Relaxed structures from a DFT study of Ni at the coincidence interface of Cu(111) with Si-terminated 3C-SiC(111)

They can include metastable forms and reference structures, such as a clean host or a free molecule. Learned potentials proposed many of the starting structures, and made any amorphous part.

A periodic cell (C36Cu90NiSi36), relaxed in r2SCAN with the first 31 atoms held:
163
Lattice="8.8487 2.1895 0 -6.3205 6.5684 0 0 0 24.6907" pbc="T T T"
Si -6.311 6.565 21.035
Si -2.102 2.193 21.056
Si 0.854 2.906 21.062
Si 3.801 3.646 21.059
Si -4.214 4.379 21.062
Si -1.255 5.106 21.078
Si 1.691 5.828 21.056
Si -3.354 7.295 21.056
Si -0.404 8.031 21.062
C 4.23 1.941 21.624
C 2.111 4.128 21.624
C 5.064 4.869 21.624
C 1.278 1.195 21.674
C 7.186 2.686 21.674
C -0.829 3.401 21.689
C -2.945 5.589 21.689
C 0.008 6.327 21.689
C 2.941 7.057 21.674
Cu 1.317 2.078 23.549
Cu -1.25 2.238 23.498
Cu 6.401 2.279 23.549
Cu -0.014 4.308 23.487
Cu -2.566 4.429 23.487
Cu -3.741 6.535 23.498
Cu 1.226 6.544 23.498
Cu -6.311 6.565 23.499
Cu -1.185 6.579 23.487
Cu 3.686 6.581 23.549
Cu 3.895 2.175 23.578
Cu 2.481 4.3 23.578
Cu 5.029 4.463 23.578
Cu -0.007 1.453 0.905
Cu 2.557 1.459 0.913
Cu 5.099 1.457 0.907
Cu 1.257 3.619 0.906
Cu 3.802 3.648 0.922
Cu -1.278 3.65 0.88
Cu 6.32 3.664 0.914
Cu 0.018 5.814 0.88
Cu 2.529 5.82 0.913
Cu -5.042 5.855 0.904
Cu -2.503 5.855 0.88
Cu 5.05 5.866 0.907
Cu 1.287 8.014 0.905
Cu 1.279 0.733 2.972
Cu -2.522 2.927 2.971
Cu 0.002 2.915 2.968
Cu 2.542 2.914 2.981
Cu 5.075 2.918 2.981
Cu 7.597 2.917 2.971
Cu -3.775 5.122 2.967
Cu -1.25 5.107 2.957
Cu 1.276 5.098 2.97
Cu 3.805 5.112 2.981
Cu -2.502 7.299 2.97
Cu 0.025 7.288 2.966
Cu 2.546 7.298 2.972
Cu -1.257 2.191 5.034
Cu 1.278 2.189 5.035
Cu 3.816 2.189 5.039
Cu 6.341 2.184 5.035
Cu -2.512 4.384 5.038
Cu 0.014 4.373 5.04
Cu 2.546 4.37 5.04
Cu 5.069 4.38 5.04
Cu -6.302 6.568 5.028
Cu -3.766 6.575 5.032
Cu -1.238 6.565 5.038
Cu 1.287 6.557 5.034
Cu 3.813 6.569 5.033
Cu 0.013 1.458 7.08
Cu 2.559 1.466 7.098
Cu 5.086 1.462 7.109
Cu -1.252 3.649 7.111
Cu 1.287 3.637 7.11
Cu 3.814 3.645 7.122
Cu 6.33 3.649 7.1
Cu -5.029 5.841 7.079
Cu -2.499 5.845 7.109
Cu 0.028 5.826 7.109
Cu 2.555 5.822 7.097
Cu 5.072 5.838 7.11
Cu 1.289 8.017 7.08
Cu 1.289 0.738 9.118
Cu 7.601 2.909 9.12
Cu 2.566 7.29 9.117
Cu -2.526 2.927 9.176
Cu 0.007 2.907 9.156
Cu 2.562 2.91 9.197
Cu 5.084 2.925 9.197
Cu -3.762 5.128 9.154
Cu -1.236 5.106 9.188
Cu 1.295 5.078 9.174
Cu 3.812 5.102 9.195
Cu -2.479 7.313 9.175
Cu 0.045 7.283 9.155
Ni -6.293 6.566 11.112
Cu -1.294 2.137 11.199
Cu 6.374 2.126 11.225
Cu 1.226 2.195 11.225
Cu 1.366 6.541 11.194
Cu -3.78 6.643 11.195
Cu 3.862 6.62 11.22
Cu -2.502 4.405 11.276
Cu 0.01 4.361 11.278
Cu -1.212 6.558 11.276
Cu 3.825 2.19 11.362
Cu 2.558 4.373 11.355
Cu 5.083 4.381 11.361
Si 2.945 0.736 13.45
Si 6.752 4.36 13.449
Si -1.255 5.106 13.428
Si 1.709 5.843 13.449
Si -6.311 6.566 13.38
Si 0.841 2.937 13.452
Si 3.802 3.647 13.469
Si -4.182 4.377 13.452
Si -0.423 8.007 13.451
C 1.26 1.222 14.093
C 4.218 1.94 14.11
C 7.172 2.658 14.093
C -0.844 3.405 14.107
C 2.116 4.139 14.111
C 5.072 4.861 14.111
C -2.934 5.602 14.106
C 0.014 6.313 14.106
C 2.973 7.06 14.093
Si 1.267 1.218 15.99
Si 4.22 1.943 16.011
Si 7.172 2.666 15.989
Si -0.837 3.403 16.004
Si 2.118 4.136 16.011
Si 5.068 4.86 16.011
Si -2.939 5.597 16.003
Si 0.012 6.319 16.003
Si 2.965 7.056 15.989
C -0.417 1.698 16.622
C 2.534 2.429 16.629
C 5.49 3.157 16.629
C -2.52 3.893 16.634
C 0.429 4.617 16.634
C 3.382 5.354 16.629
C -4.625 6.085 16.622
C -1.673 6.809 16.634
C 1.277 7.536 16.622
Si -0.414 1.7 18.517
Si 2.537 2.428 18.528
Si 5.488 3.16 18.528
Si -2.521 3.893 18.534
Si 0.429 4.616 18.534
Si 3.379 5.35 18.528
Si -4.626 6.08 18.517
Si -1.673 6.809 18.534
Si 1.274 7.537 18.517
C -2.093 2.189 19.15
C 3.801 3.646 19.143
C 1.69 5.839 19.15
C -6.311 6.565 19.14
C -3.362 7.29 19.15
C 0.848 2.908 19.152
C -4.21 4.383 19.152
C -1.255 5.106 19.168
C -0.404 8.026 19.152

A periodic cell (C36Cu90NiSi36), relaxed in r2SCAN with the first 31 atoms held:
163
Lattice="8.8487 2.1895 0 -6.3205 6.5684 0 0 0 24.6907" pbc="T T T"
Si -6.311 6.565 21.035
Si -2.102 2.193 21.056
Si 0.854 2.906 21.062
Si 3.801 3.646 21.059
Si -4.214 4.379 21.062
Si -1.255 5.106 21.078
Si 1.691 5.828 21.056
Si -3.354 7.295 21.056
Si -0.404 8.031 21.062
C 4.23 1.941 21.624
C 2.111 4.128 21.624
C 5.064 4.869 21.624
C 1.278 1.195 21.674
C 7.186 2.686 21.674
C -0.829 3.401 21.689
C -2.945 5.589 21.689
C 0.008 6.327 21.689
C 2.941 7.057 21.674
Cu 1.317 2.078 23.549
Cu -1.25 2.238 23.498
Cu 6.401 2.279 23.549
Cu -0.014 4.308 23.487
Cu -2.566 4.429 23.487
Cu -3.741 6.535 23.498
Cu 1.226 6.544 23.498
Cu -6.311 6.565 23.499
Cu -1.185 6.579 23.487
Cu 3.686 6.581 23.549
Cu 3.895 2.175 23.578
Cu 2.481 4.3 23.578
Cu 5.029 4.463 23.578
Cu 0.017 1.437 0.907
Cu 2.581 1.443 0.912
Cu 5.123 1.443 0.905
Cu -1.254 3.635 0.884
Cu 1.28 3.602 0.909
Cu 3.826 3.632 0.923
Cu 6.344 3.649 0.916
Cu -5.018 5.838 0.905
Cu -2.478 5.84 0.881
Cu 0.043 5.798 0.881
Cu 2.555 5.804 0.914
Cu 5.076 5.851 0.909
Cu 1.312 7.999 0.904
Cu 1.328 0.702 2.973
Cu -2.474 2.897 2.977
Cu 0.049 2.883 2.974
Cu 2.589 2.883 2.983
Cu 5.121 2.888 2.983
Cu 7.643 2.886 2.974
Cu -3.725 5.092 2.967
Cu -1.2 5.077 2.962
Cu 1.324 5.066 2.97
Cu 3.854 5.08 2.983
Cu -2.453 7.269 2.969
Cu 0.072 7.259 2.965
Cu 2.594 7.268 2.971
Cu -1.189 2.143 5.044
Cu 1.349 2.14 5.041
Cu 3.885 2.143 5.044
Cu 6.407 2.14 5.039
Cu -2.437 4.342 5.044
Cu 0.091 4.325 5.044
Cu 2.619 4.322 5.04
Cu 5.139 4.334 5.045
Cu -6.231 6.524 5.028
Cu -3.691 6.532 5.035
Cu -1.165 6.524 5.041
Cu 1.358 6.512 5.028
Cu 3.886 6.526 5.029
Cu 0.106 1.397 7.087
Cu 2.656 1.405 7.116
Cu 5.175 1.405 7.128
Cu -1.152 3.588 7.114
Cu 1.39 3.567 7.12
Cu 3.907 3.579 7.132
Cu 6.414 3.588 7.116
Cu -4.933 5.786 7.072
Cu -2.398 5.795 7.119
Cu 0.125 5.767 7.103
Cu 2.65 5.763 7.083
Cu 5.169 5.782 7.104
Cu 1.379 7.959 7.073
Cu 1.404 0.662 9.126
Cu 7.705 2.84 9.12
Cu -3.64 5.058 9.142
Cu 2.681 7.217 9.101
Cu 0.135 2.826 9.17
Cu 2.699 2.821 9.244
Cu 5.18 2.846 9.242
Cu -2.408 2.855 9.176
Cu -1.11 5.031 9.185
Cu 1.416 4.998 9.153
Cu 3.93 5.032 9.173
Cu 0.161 7.209 9.15
Cu -2.359 7.251 9.222
Cu -6.186 6.486 11.122
Cu 6.478 2.039 11.216
Cu -1.15 2.083 11.215
Cu 1.484 6.43 11.162
Cu -3.648 6.546 11.194
Cu 4.007 6.516 11.178
Cu 1.405 2.126 11.262
Cu -2.362 4.323 11.267
Cu 0.166 4.268 11.28
Cu 2.733 4.282 11.301
Cu 5.235 4.284 11.334
Cu -1.087 6.449 11.274
Ni 4.001 2.06 11.679
Si 2.914 0.75 13.449
Si 5.875 1.453 13.445
Si -2.11 2.194 13.441
Si 8.832 2.198 13.438
Si 0.822 2.952 13.446
Si -4.208 4.394 13.442
Si -1.276 5.113 13.427
Si 1.684 5.853 13.439
Si 3.782 3.673 13.463
C 1.239 1.237 14.101
C 4.196 1.957 14.088
C 7.144 2.675 14.096
C -0.86 3.418 14.115
C 2.097 4.154 14.111
C 5.054 4.878 14.105
C -2.957 5.617 14.101
C -0.01 6.328 14.099
C 2.949 7.067 14.101
Si 1.252 1.228 15.996
Si 4.203 1.955 16.007
Si 7.154 2.677 15.993
Si -0.851 3.414 16.006
Si 2.103 4.148 16.008
Si 5.053 4.873 16.005
Si -2.956 5.607 15.999
Si -0.005 6.33 15.998
Si 2.948 7.063 15.994
C -0.432 1.707 16.623
C 2.521 2.44 16.625
C 5.472 3.167 16.623
C -2.535 3.904 16.633
C 0.415 4.628 16.633
C 3.369 5.362 16.63
C -4.641 6.093 16.623
C -1.689 6.821 16.627
C 1.261 7.545 16.622
Si -0.423 1.705 18.518
Si 2.53 2.434 18.528
Si 5.478 3.166 18.527
Si -2.53 3.899 18.533
Si 0.421 4.622 18.533
Si 3.371 5.356 18.528
Si -4.634 6.085 18.518
Si -1.682 6.816 18.532
Si 1.265 7.543 18.517
C 0.001 0.002 19.14
C -2.101 2.194 19.148
C 3.794 3.651 19.142
C 1.683 5.844 19.15
C -3.37 7.295 19.148
C 5.908 1.463 19.15
C 0.841 2.914 19.15
C -4.217 4.388 19.152
C -1.263 5.112 19.165

A periodic cell (C36Cu90NiSi36), relaxed in r2SCAN with the first 31 atoms held:
163
Lattice="8.8487 2.1895 0 -6.3205 6.5684 0 0 0 24.6907" pbc="T T T"
Si -6.311 6.565 21.035
Si -2.102 2.193 21.056
Si 0.854 2.906 21.062
Si 3.801 3.646 21.059
Si -4.214 4.379 21.062
Si -1.255 5.106 21.078
Si 1.691 5.828 21.056
Si -3.354 7.295 21.056
Si -0.404 8.031 21.062
C 4.23 1.941 21.624
C 2.111 4.128 21.624
C 5.064 4.869 21.624
C 1.278 1.195 21.674
C 7.186 2.686 21.674
C -0.829 3.401 21.689
C -2.945 5.589 21.689
C 0.008 6.327 21.689
C 2.941 7.057 21.674
Cu 1.317 2.078 23.549
Cu -1.25 2.238 23.498
Cu 6.401 2.279 23.549
Cu -0.014 4.308 23.487
Cu -2.566 4.429 23.487
Cu -3.741 6.535 23.498
Cu 1.226 6.544 23.498
Cu -6.311 6.565 23.499
Cu -1.185 6.579 23.487
Cu 3.686 6.581 23.549
Cu 3.895 2.175 23.578
Cu 2.481 4.3 23.578
Cu 5.029 4.463 23.578
Cu -0.01 1.453 0.904
Cu 2.556 1.459 0.913
Cu 5.097 1.457 0.907
Cu -1.281 3.65 0.881
Cu 1.254 3.619 0.906
Cu 3.799 3.647 0.921
Cu 6.317 3.663 0.914
Cu 0.016 5.814 0.879
Cu 2.527 5.82 0.914
Cu -5.045 5.854 0.905
Cu -2.506 5.855 0.88
Cu 5.048 5.867 0.907
Cu 1.285 8.014 0.904
Cu 1.275 0.733 2.97
Cu -2.527 2.927 2.971
Cu -0.003 2.915 2.968
Cu 2.537 2.915 2.981
Cu 5.07 2.918 2.98
Cu 7.592 2.917 2.97
Cu -3.779 5.121 2.969
Cu -1.254 5.107 2.957
Cu 1.271 5.098 2.97
Cu 3.8 5.111 2.98
Cu -2.506 7.299 2.969
Cu 0.021 7.288 2.964
Cu 2.542 7.298 2.972
Cu -1.264 2.191 5.035
Cu 1.271 2.189 5.035
Cu 3.808 2.189 5.037
Cu 6.334 2.185 5.032
Cu -2.517 4.382 5.04
Cu 0.007 4.372 5.04
Cu 2.538 4.37 5.04
Cu 5.061 4.379 5.041
Cu -6.308 6.57 5.027
Cu -3.772 6.576 5.031
Cu -1.244 6.564 5.036
Cu 1.28 6.557 5.032
Cu 3.806 6.568 5.031
Cu 0.004 1.461 7.084
Cu 2.549 1.467 7.099
Cu 5.076 1.462 7.104
Cu -1.256 3.645 7.119
Cu 1.277 3.636 7.115
Cu 3.799 3.642 7.123
Cu 6.319 3.65 7.097
Cu -5.038 5.841 7.073
Cu -2.508 5.844 7.106
Cu 0.019 5.826 7.107
Cu 2.545 5.822 7.096
Cu 5.062 5.838 7.108
Cu 1.282 8.02 7.074
Cu 1.28 0.738 9.114
Cu 7.586 2.913 9.116
Cu 0.033 7.287 9.149
Cu 2.555 7.29 9.115
Cu -2.538 2.927 9.174
Cu 0.007 2.904 9.179
Cu 2.54 2.905 9.216
Cu 5.068 2.927 9.189
Cu -3.775 5.127 9.15
Cu -1.25 5.11 9.183
Cu 1.283 5.08 9.17
Cu 3.798 5.098 9.19
Cu -2.49 7.315 9.171
Cu 0.02 0.01 11.126
Cu 6.334 2.133 11.213
Cu -1.291 2.165 11.201
Cu 1.341 6.534 11.188
Cu -3.786 6.647 11.187
Cu 3.859 6.593 11.213
Ni 1.213 2.197 11.25
Cu -2.516 4.416 11.274
Cu -0.006 4.36 11.266
Cu -1.223 6.558 11.271
Cu 3.792 2.196 11.36
Cu 2.536 4.368 11.354
Cu 5.079 4.373 11.357
Si 2.941 0.742 13.448
Si 0.852 2.918 13.41
Si -4.178 4.377 13.447
Si 6.753 4.364 13.447
Si -1.25 5.107 13.425
Si 1.709 5.842 13.444
Si -6.305 6.571 13.449
Si -0.422 8.006 13.446
Si 3.803 3.649 13.466
C 1.267 1.221 14.116
C 4.22 1.942 14.108
C 7.169 2.661 14.098
C -0.832 3.403 14.093
C 2.114 4.135 14.1
C 5.074 4.862 14.11
C -2.931 5.605 14.101
C 0.016 6.314 14.106
C 2.975 7.055 14.098
Si 1.271 1.218 16.003
Si 4.221 1.944 16.01
Si 7.172 2.668 15.996
Si -0.832 3.403 15.994
Si 2.117 4.135 16.003
Si 5.069 4.861 16.009
Si -2.936 5.598 16.001
Si 0.013 6.32 16.002
Si 2.967 7.054 15.996
C -0.416 1.7 16.624
C 2.536 2.432 16.632
C 5.489 3.158 16.63
C -2.516 3.893 16.629
C 0.431 4.617 16.631
C 3.382 5.351 16.628
C -4.622 6.083 16.626
C -1.671 6.81 16.633
C 1.278 7.536 16.622
Si -0.413 1.701 18.519
Si 2.538 2.429 18.529
Si 5.489 3.16 18.529
Si -2.519 3.893 18.531
Si 0.43 4.615 18.532
Si 3.379 5.349 18.527
Si -4.624 6.079 18.519
Si -1.672 6.81 18.533
Si 1.275 7.537 18.518
C -2.093 2.189 19.15
C 3.802 3.646 19.144
C 1.691 5.838 19.149
C -6.31 6.566 19.14
C 0.849 2.909 19.152
C -4.208 4.381 19.151
C -1.254 5.106 19.167
C -3.361 7.29 19.15
C -0.403 8.026 19.152

A periodic cell (C36Cu90NiSi36), relaxed in r2SCAN with the first 31 atoms held:
163
Lattice="8.8487 2.1895 0 -6.3205 6.5684 0 0 0 24.6907" pbc="T T T"
Si -6.311 6.565 21.035
Si -2.102 2.193 21.056
Si 0.854 2.906 21.062
Si 3.801 3.646 21.059
Si -4.214 4.379 21.062
Si -1.255 5.106 21.078
Si 1.691 5.828 21.056
Si -3.354 7.295 21.056
Si -0.404 8.031 21.062
C 4.23 1.941 21.624
C 2.111 4.128 21.624
C 5.064 4.869 21.624
C 1.278 1.195 21.674
C 7.186 2.686 21.674
C -0.829 3.401 21.689
C -2.945 5.589 21.689
C 0.008 6.327 21.689
C 2.941 7.057 21.674
Cu 1.317 2.078 23.549
Cu -1.25 2.238 23.498
Cu 6.401 2.279 23.549
Cu -0.014 4.308 23.487
Cu -2.566 4.429 23.487
Cu -3.741 6.535 23.498
Cu 1.226 6.544 23.498
Cu -6.311 6.565 23.499
Cu -1.185 6.579 23.487
Cu 3.686 6.581 23.549
Cu 3.895 2.175 23.578
Cu 2.481 4.3 23.578
Cu 5.029 4.463 23.578
Cu -0.003 1.443 0.905
Cu 2.562 1.449 0.913
Cu 5.103 1.448 0.906
Cu -1.273 3.641 0.88
Cu 1.261 3.61 0.906
Cu 3.807 3.638 0.922
Cu 6.324 3.654 0.913
Cu -5.038 5.846 0.905
Cu -2.499 5.846 0.88
Cu 0.023 5.805 0.88
Cu 2.534 5.811 0.913
Cu 5.054 5.858 0.906
Cu 1.292 8.006 0.904
Cu 1.288 0.715 2.973
Cu -2.514 2.909 2.969
Cu 0.011 2.897 2.968
Cu 2.55 2.897 2.98
Cu 5.084 2.9 2.98
Cu 7.605 2.9 2.971
Cu -3.766 5.103 2.966
Cu -1.241 5.089 2.957
Cu 1.284 5.08 2.97
Cu 3.813 5.094 2.98
Cu -2.493 7.281 2.97
Cu 0.033 7.27 2.964
Cu 2.554 7.28 2.971
Cu -1.244 2.166 5.033
Cu 1.292 2.163 5.037
Cu 3.828 2.163 5.037
Cu 6.354 2.157 5.032
Cu 0.028 4.347 5.04
Cu 2.559 4.344 5.038
Cu -2.499 4.357 5.038
Cu 5.082 4.353 5.037
Cu -6.289 6.542 5.028
Cu -3.753 6.547 5.032
Cu -1.224 6.537 5.038
Cu 1.299 6.53 5.033
Cu 3.825 6.543 5.032
Cu 0.031 1.425 7.079
Cu 2.575 1.429 7.097
Cu 5.102 1.425 7.105
Cu -1.234 3.614 7.11
Cu 1.305 3.606 7.115
Cu 3.831 3.609 7.116
Cu 6.348 3.614 7.095
Cu -5.013 5.805 7.079
Cu -2.482 5.809 7.109
Cu 0.045 5.79 7.115
Cu 2.57 5.787 7.097
Cu 5.087 5.804 7.106
Cu 1.306 7.981 7.078
Cu 1.311 0.693 9.12
Cu 7.619 2.867 9.114
Cu 2.582 7.24 9.12
Cu -2.505 2.883 9.169
Cu 0.031 2.864 9.158
Cu 2.584 2.864 9.189
Cu 5.102 2.881 9.189
Cu 1.32 5.043 9.192
Cu -3.742 5.083 9.153
Cu -1.214 5.059 9.189
Cu 3.835 5.057 9.186
Cu 0.067 7.24 9.153
Cu -2.454 7.267 9.174
Cu 2.565 8.694 11.127
Cu -1.269 2.112 11.197
Cu 6.376 2.07 11.211
Cu 1.263 2.16 11.229
Ni 1.381 6.487 11.2
Cu 3.877 6.548 11.213
Cu -3.738 6.583 11.195
Cu 0.051 4.321 11.284
Cu 2.599 4.332 11.331
Cu 5.115 4.319 11.344
Cu -2.48 4.361 11.274
Cu -1.165 6.496 11.277
Cu 3.841 2.135 11.367
Si 0.001 0.004 13.446
Si 2.94 0.743 13.447
Si -2.1 2.182 13.445
Si 0.837 2.949 13.445
Si -1.258 5.115 13.436
Si 1.692 5.872 13.401
Si 3.799 3.658 13.462
Si -4.188 4.388 13.452
Si -0.421 8.01 13.451
C 1.259 1.236 14.098
C 4.216 1.95 14.103
C 7.163 2.67 14.103
C -0.847 3.413 14.108
C 2.11 4.162 14.089
C 5.068 4.87 14.108
C -2.939 5.611 14.109
C 0.006 6.321 14.114
C 2.968 7.063 14.1
Si 1.266 1.227 15.995
Si 4.217 1.95 16.007
Si 7.167 2.674 15.998
Si -0.84 3.411 16.004
Si 2.114 4.148 15.997
Si 5.065 4.867 16.009
Si -2.942 5.604 16.005
Si 0.007 6.325 16.004
Si 2.961 7.059 15.994
C -0.42 1.705 16.624
C 2.531 2.441 16.623
C 5.485 3.164 16.63
C -2.523 3.899 16.634
C 0.427 4.623 16.633
C 3.379 5.358 16.629
C -4.629 6.091 16.623
C -1.677 6.816 16.635
C 1.274 7.542 16.625
Si -0.415 1.704 18.519
Si 2.535 2.434 18.525
Si 5.486 3.164 18.529
Si -2.523 3.896 18.534
Si 0.428 4.619 18.533
Si 3.377 5.353 18.527
Si -4.627 6.084 18.518
Si -1.675 6.814 18.534
Si 1.272 7.541 18.519
C 3.8 3.65 19.143
C -6.313 6.569 19.141
C -3.364 7.295 19.149
C -2.095 2.192 19.15
C 0.848 2.912 19.152
C -4.211 4.386 19.152
C -1.256 5.109 19.167
C 1.689 5.842 19.15
C -0.406 8.03 19.153

A periodic cell (C36Cu90NiSi36), relaxed in r2SCAN with the first 31 atoms held:
163
Lattice="8.8487 2.1895 0 -6.3205 6.5684 0 0 0 24.6907" pbc="T T T"
Si -6.311 6.565 21.035
Si -2.102 2.193 21.056
Si 0.854 2.906 21.062
Si 3.801 3.646 21.059
Si -4.214 4.379 21.062
Si -1.255 5.106 21.078
Si 1.691 5.828 21.056
Si -3.354 7.295 21.056
Si -0.404 8.031 21.062
C 4.23 1.941 21.624
C 2.111 4.128 21.624
C 5.064 4.869 21.624
C 1.278 1.195 21.674
C 7.186 2.686 21.674
C -0.829 3.401 21.689
C -2.945 5.589 21.689
C 0.008 6.327 21.689
C 2.941 7.057 21.674
Cu 1.317 2.078 23.549
Cu -1.25 2.238 23.498
Cu 6.401 2.279 23.549
Cu -0.014 4.308 23.487
Cu -2.566 4.429 23.487
Cu -3.741 6.535 23.498
Cu 1.226 6.544 23.498
Cu -6.311 6.565 23.499
Cu -1.185 6.579 23.487
Cu 3.686 6.581 23.549
Cu 3.895 2.175 23.578
Cu 2.481 4.3 23.578
Cu 5.029 4.463 23.578
Cu -0.009 1.453 0.904
Cu 2.556 1.459 0.913
Cu 5.097 1.457 0.906
Cu 1.255 3.619 0.906
Cu 3.8 3.648 0.921
Cu -1.28 3.651 0.88
Cu 6.318 3.664 0.912
Cu 0.016 5.815 0.88
Cu 2.527 5.821 0.913
Cu -5.045 5.855 0.905
Cu -2.505 5.855 0.88
Cu 5.048 5.867 0.907
Cu 1.285 8.015 0.905
Cu 1.276 0.734 2.972
Cu -2.526 2.928 2.969
Cu -0.001 2.917 2.967
Cu 2.538 2.915 2.98
Cu 5.072 2.919 2.978
Cu 7.593 2.919 2.971
Cu -3.779 5.122 2.967
Cu -1.254 5.108 2.958
Cu 1.271 5.099 2.97
Cu 3.8 5.112 2.979
Cu -2.506 7.299 2.969
Cu 0.021 7.289 2.966
Cu 2.542 7.299 2.972
Cu 0.013 0.003 5.028
Cu -1.263 2.196 5.034
Cu 1.272 2.191 5.034
Cu 3.811 2.189 5.035
Cu 6.336 2.187 5.031
Cu -2.517 4.384 5.039
Cu 0.008 4.375 5.043
Cu 2.538 4.372 5.038
Cu 5.062 4.382 5.036
Cu -3.771 6.575 5.032
Cu -1.243 6.566 5.038
Cu 1.279 6.558 5.035
Cu 3.805 6.57 5.032
Cu 0.005 1.466 7.08
Cu 2.552 1.466 7.091
Cu 5.08 1.464 7.103
Cu 1.277 3.64 7.114
Cu 3.805 3.646 7.114
Cu -1.259 3.653 7.121
Cu 6.322 3.654 7.093
Cu -5.038 5.842 7.074
Cu -2.503 5.843 7.112
Cu 0.018 5.827 7.119
Cu 2.541 5.822 7.097
Cu 5.061 5.84 7.105
Cu 1.283 8.022 7.076
Cu 1.281 0.741 9.108
Cu 7.588 2.923 9.117
Cu -3.774 5.128 9.148
Cu 0.038 7.293 9.149
Cu 2.552 7.286 9.114
Cu -2.541 2.929 9.169
Cu -0.002 2.919 9.174
Cu 2.554 2.912 9.186
Cu 5.073 2.929 9.188
Cu -1.239 5.105 9.216
Cu 1.276 5.071 9.192
Cu 3.799 5.101 9.186
Cu -2.484 7.316 9.164
Cu -6.305 6.57 11.115
Cu 6.346 2.145 11.22
Cu -1.3 2.188 11.204
Cu 1.232 2.219 11.204
Cu 1.329 6.526 11.191
Cu -3.767 6.64 11.178
Cu 3.86 6.598 11.208
Cu -2.51 4.411 11.27
Cu 2.542 4.373 11.349
Cu -1.202 6.565 11.262
Cu 3.809 2.19 11.354
Ni -0.007 4.363 11.358
Cu 5.071 4.373 11.356
Si 2.95 0.738 13.439
Si 0.825 2.965 13.43
Si -4.178 4.375 13.444
Si -1.219 5.086 13.408
Si 1.698 5.835 13.443
Si -6.311 6.568 13.438
Si 3.799 3.647 13.468
Si 6.753 4.36 13.459
Si -0.423 8.004 13.453
C 1.264 1.237 14.081
C 4.219 1.941 14.11
C 7.169 2.657 14.104
C -0.849 3.396 14.13
C 2.116 4.14 14.114
C 5.07 4.86 14.109
C -2.917 5.598 14.082
C 0.015 6.315 14.115
C 2.973 7.053 14.089
Si 1.27 1.223 15.985
Si 4.22 1.943 16.01
Si 7.172 2.666 15.999
Si -0.837 3.401 16.013
Si 2.118 4.136 16.011
Si 5.068 4.861 16.011
Si -2.931 5.595 15.989
Si 0.012 6.319 16.006
Si 2.966 7.052 15.99
C -0.414 1.696 16.626
C 2.535 2.43 16.63
C 5.489 3.157 16.631
C -2.521 3.894 16.635
C 0.43 4.617 16.638
C 3.383 5.353 16.63
C -4.621 6.085 16.609
C -1.672 6.809 16.633
C 1.28 7.535 16.624
Si -0.412 1.699 18.52
Si 2.538 2.428 18.528
Si 5.488 3.16 18.529
Si -2.522 3.894 18.534
Si 0.43 4.616 18.536
Si 3.379 5.35 18.529
Si -4.623 6.081 18.512
Si -1.673 6.809 18.533
Si 1.276 7.537 18.519
C -2.092 2.189 19.15
C 3.802 3.646 19.143
C -6.309 6.564 19.14
C -3.362 7.29 19.149
C 0.849 2.908 19.154
C -4.21 4.384 19.151
C -1.255 5.106 19.168
C 1.691 5.838 19.151
C -0.403 8.026 19.152
